Relaxed surfaces of Sb3Ti4Ge3GaTe (P-4m2)

Miller indices refer to the conventional cell with roughly a = 3.7 Å, c = 33.3 Å. A slab's termination, or an adsorbate's site, needn't be the most stable one. Unless it was free, the lattice is the bulk crystal's, which may come from another functional.

A (001) slab with O added as an adsorbate (8 Ga, 24 Ge, 1 O, 24 Sb, 8 Te and 32 Ti atoms), relaxed in RPBE with the first 48 atoms held:
97
Lattice="7.5253 0 0 0 7.5253 0 0 0 46.0056" pbc="T T F"
Te 1.881 0 5.965
Te 5.644 0 5.965
Te 1.881 3.763 5.965
Te 5.644 3.763 5.965
Ti 0 1.881 7.114
Ti 3.763 1.881 7.114
Ti 0 5.644 7.114
Ti 3.763 5.644 7.114
Ga 0 0 9.242
Ga 3.763 0 9.242
Ge 1.881 1.881 9.241
Ge 5.644 1.881 9.241
Ga 0 3.763 9.242
Ga 3.763 3.763 9.242
Ge 1.881 5.644 9.241
Ge 5.644 5.644 9.241
Ti 1.881 0 11.341
Ti 5.644 0 11.341
Ti 1.881 3.763 11.341
Ti 5.644 3.763 11.341
Sb 0 1.881 12.39
Sb 3.763 1.881 12.39
Sb 0 5.644 12.39
Sb 3.763 5.644 12.39
Sb 1.881 0 14.375
Sb 5.644 0 14.375
Sb 1.881 3.763 14.375
Sb 5.644 3.763 14.375
Ti 0 1.881 15.531
Ti 3.763 1.881 15.531
Ti 0 5.644 15.531
Ti 3.763 5.644 15.531
Ge 0 0 17.592
Ge 3.763 0 17.592
Ge 1.881 1.881 17.589
Ge 5.644 1.881 17.589
Ge 0 3.763 17.592
Ge 3.763 3.763 17.592
Ge 1.881 5.644 17.589
Ge 5.644 5.644 17.589
Ti 1.881 0 19.651
Ti 5.644 0 19.651
Ti 1.881 3.763 19.651
Ti 5.644 3.763 19.651
Sb 0 1.881 20.782
Sb 3.763 1.881 20.782
Sb 0 5.644 20.782
Sb 3.763 5.644 20.782
Sb 1.881 0 22.732
Sb 5.644 0 22.732
Sb 1.881 3.763 22.732
Sb 5.644 3.763 22.732
Ti 0 1.881 23.858
Ti 3.763 1.881 23.858
Ti 0 5.644 23.858
Ti 3.763 5.644 23.858
Ge 0 0 25.921
Ge 3.763 0 25.92
Ge 1.881 1.881 25.921
Ge 5.644 1.881 25.921
Ge 0 3.763 25.921
Ge 3.763 3.763 25.919
Ge 1.881 5.645 25.921
Ge 5.644 5.645 25.921
Ti 1.879 0 27.983
Ti 5.646 0 27.983
Ti 1.884 3.763 27.98
Ti 5.642 3.763 27.98
Sb 0 1.884 29.129
Sb 3.763 1.881 29.114
Sb 0 5.641 29.129
Sb 3.763 5.645 29.114
Sb 1.878 0 31.101
Sb 5.647 0 31.101
Sb 1.891 3.763 31.099
Sb 5.634 3.763 31.099
Ti 0 1.926 32.172
Ti 3.763 1.883 32.163
Ti 0 5.599 32.172
Ti 3.763 5.642 32.163
Ga 0 0 34.117
Ga 3.763 0 34.204
Ge 1.897 1.898 34.27
Ge 5.628 1.898 34.27
Ga 0 3.763 34.343
Ga 3.763 3.763 34.262
Ge 1.897 5.627 34.27
Ge 5.628 5.627 34.27
O 0 0 36.31
Ti 1.932 0 36.303
Ti 5.593 0 36.303
Ti 1.924 3.763 36.413
Ti 5.601 3.763 36.413
Te 3.763 1.846 37.55
Te 3.763 5.68 37.55
Te 0 2.376 38.038
Te 0 5.149 38.038

A (001) slab (8 Ga, 24 Ge, 24 Sb, 8 Te and 32 Ti atoms), relaxed in RPBE with the first 48 atoms held:
96
Lattice="7.5253 0 0 0 7.5253 0 0 0 46.0056" pbc="T T F"
Te 1.881 0 5.965
Te 5.644 0 5.965
Te 1.881 3.763 5.965
Te 5.644 3.763 5.965
Ti 0 1.881 7.114
Ti 3.763 1.881 7.114
Ti 0 5.644 7.114
Ti 3.763 5.644 7.114
Ga 0 0 9.242
Ga 3.763 0 9.242
Ge 1.881 1.881 9.241
Ge 5.644 1.881 9.241
Ga 0 3.763 9.242
Ga 3.763 3.763 9.242
Ge 1.881 5.644 9.241
Ge 5.644 5.644 9.241
Ti 1.881 0 11.341
Ti 5.644 0 11.341
Ti 1.881 3.763 11.341
Ti 5.644 3.763 11.341
Sb 0 1.881 12.39
Sb 3.763 1.881 12.39
Sb 0 5.644 12.39
Sb 3.763 5.644 12.39
Sb 1.881 0 14.375
Sb 5.644 0 14.375
Sb 1.881 3.763 14.375
Sb 5.644 3.763 14.375
Ti 0 1.881 15.531
Ti 3.763 1.881 15.531
Ti 0 5.644 15.531
Ti 3.763 5.644 15.531
Ge 0 0 17.592
Ge 3.763 0 17.592
Ge 1.881 1.881 17.589
Ge 5.644 1.881 17.589
Ge 0 3.763 17.592
Ge 3.763 3.763 17.592
Ge 1.881 5.644 17.589
Ge 5.644 5.644 17.589
Ti 1.881 0 19.651
Ti 5.644 0 19.651
Ti 1.881 3.763 19.651
Ti 5.644 3.763 19.651
Sb 0 1.881 20.782
Sb 3.763 1.881 20.782
Sb 0 5.644 20.782
Sb 3.763 5.644 20.782
Sb 1.881 0 22.734
Sb 5.644 0 22.734
Sb 1.881 3.763 22.734
Sb 5.644 3.763 22.734
Ti 0 1.881 23.859
Ti 3.763 1.881 23.86
Ti 0 5.644 23.859
Ti 3.763 5.644 23.86
Ge 0 0 25.924
Ge 3.763 0 25.924
Ge 1.881 1.881 25.925
Ge 5.644 1.881 25.925
Ge 0 3.763 25.924
Ge 3.763 3.763 25.923
Ge 1.881 5.644 25.925
Ge 5.644 5.644 25.925
Ti 1.881 0 27.983
Ti 5.644 0 27.983
Ti 1.881 3.763 27.983
Ti 5.644 3.763 27.983
Sb 0 1.881 29.139
Sb 3.763 1.881 29.139
Sb 0 5.644 29.139
Sb 3.763 5.644 29.139
Sb 1.881 0 31.129
Sb 5.644 0 31.129
Sb 1.882 3.763 31.129
Sb 5.644 3.763 31.129
Ti 0 1.881 32.178
Ti 3.763 1.881 32.178
Ti 0 5.644 32.178
Ti 3.763 5.644 32.178
Ga 0 0 34.282
Ga 3.763 0 34.284
Ge 1.881 1.881 34.277
Ge 5.644 1.881 34.277
Ga 0 3.763 34.284
Ga 3.763 3.763 34.282
Ge 1.881 5.644 34.277
Ge 5.644 5.644 34.277
Ti 1.881 0 36.407
Ti 5.644 0 36.407
Ti 1.881 3.763 36.407
Ti 5.644 3.763 36.407
Te 0 1.881 37.559
Te 3.763 1.881 37.56
Te 0 5.645 37.559
Te 3.763 5.644 37.56
